Relaxed structures: Pnnm InS(100) on F-43m AlP(110)

1 cell of InS(100) on 2 of AlP(110), with [001] along [1-10]; the film is strained by +2.1% and −2.3% in the plane and −0.5% along its normal. The learned potential PET-MAD placed the film on the substrate, for up to three pairs of terminations. DFT then relaxed up to 6 Å on each side of the interface, with the rest of the substrate held and the rest of the film rigid, and the same atoms of each slab alone.

The interface (20 Al, 20 In, 20 P and 20 S atoms), relaxed in r2SCAN+rVV10:
80
Lattice="3.8633 0 0 0 10.9272 0 0 0 57.6" pbc="T T F"
P 3.858 1.223 7.037
P 3.858 6.686 7.037
Al 1.927 2.326 7.644
Al 1.927 7.79 7.644
Al 3.863 0.003 9.059
Al 3.863 5.467 9.059
P 1.93 4.099 9.154
P 1.93 9.562 9.154
P 0 1.342 11.052
Al 1.933 2.717 11.091
P 0 6.806 11.052
Al 1.933 8.181 11.091
Al 0 0 12.999
P 1.932 4.098 12.999
Al 0 5.464 12.999
P 1.932 9.561 12.999
P 0 1.366 14.93
Al 1.932 2.732 14.93
P 0 6.83 14.93
Al 1.932 8.195 14.93
Al 0 0 16.862
P 1.932 4.098 16.862
Al 0 5.464 16.862
P 1.932 9.561 16.862
P 0 1.366 18.794
Al 1.932 2.732 18.794
P 0 6.83 18.794
Al 1.932 8.195 18.794
P 1.931 4.078 20.741
Al 3.862 5.452 20.702
Al 3.862 10.92 20.716
P 1.93 9.546 20.763
P 3.861 1.35 22.629
P 3.861 6.866 22.634
Al 1.93 2.737 22.729
Al 1.929 8.199 22.737
Al 3.861 5.1 24.128
Al 3.859 10.886 24.532
P 1.93 4.017 24.715
P 1.927 9.501 24.738
S 3.857 1.531 26.148
In 1.925 9.12 27.383
In 1.925 0.976 27.657
S 3.857 7.596 28.006
S 1.923 3.486 28.206
In 3.854 3.836 29.711
In 3.854 6.541 30.327
S 3.853 1.349 30.403
S 1.922 7.266 31.819
In 1.921 1.126 31.995
S 1.924 3.623 32.569
In 1.92 9.463 32.995
In 3.857 3.996 34.175
S 3.85 9.094 34.637
S 3.851 1.511 34.764
In 3.848 6.609 35.222
In 1.917 1.147 36.407
S 1.918 6.979 36.865
S 1.924 3.633 36.993
In 1.92 9.463 37.459
In 3.857 3.996 38.639
S 3.85 9.094 39.101
S 3.851 1.511 39.227
In 3.848 6.609 39.686
In 1.917 1.147 40.871
S 1.918 6.979 41.329
S 1.924 3.633 41.456
In 1.92 9.463 41.922
In 3.857 3.996 43.102
S 3.85 9.094 43.564
S 3.851 1.511 43.691
In 3.852 6.629 44.074
In 1.918 1.001 45.288
S 1.921 6.924 45.726
S 1.928 3.34 46.306
In 1.926 9.384 46.534
In 3.861 4.686 47.339
S 3.857 9.185 48.124
In 3.856 6.88 49.221
S 1.924 6.555 50.599

The strained slab of Pnnm InS(100) alone (20 In and 20 S atoms), relaxed in r2SCAN+rVV10:
40
Lattice="3.8633 0 0 0 10.9272 0 0 0 38.4" pbc="T T F"
S 3.843 1.185 6.591
In 1.911 1.432 7.98
S 1.912 3.737 9.12
In 1.906 10.165 9.858
In 3.843 3.946 10.688
S 3.839 8.818 10.872
S 3.844 1.504 11.53
In 3.841 6.5 11.925
In 1.912 1.173 13.162
S 1.909 7.02 13.53
S 1.913 3.639 13.739
In 1.909 9.472 14.174
In 3.846 4.005 15.354
S 3.839 9.104 15.816
S 3.84 1.52 15.943
In 3.837 6.619 16.401
In 1.906 1.157 17.587
S 1.906 6.989 18.045
S 1.913 3.642 18.172
In 1.909 9.472 18.638
In 3.846 4.005 19.818
S 3.839 9.104 20.28
S 3.84 1.52 20.407
In 3.837 6.619 20.865
In 1.906 1.157 22.05
S 1.906 6.989 22.508
S 1.913 3.642 22.636
In 1.909 9.472 23.102
In 3.846 4.005 24.282
S 3.839 9.104 24.744
S 3.84 1.52 24.87
In 3.841 6.638 25.254
In 1.906 1.01 26.467
S 1.91 6.933 26.905
S 1.917 3.349 27.485
In 1.914 9.393 27.713
In 3.85 4.696 28.518
S 3.845 9.194 29.303
In 3.844 6.89 30.4
S 1.912 6.564 31.779
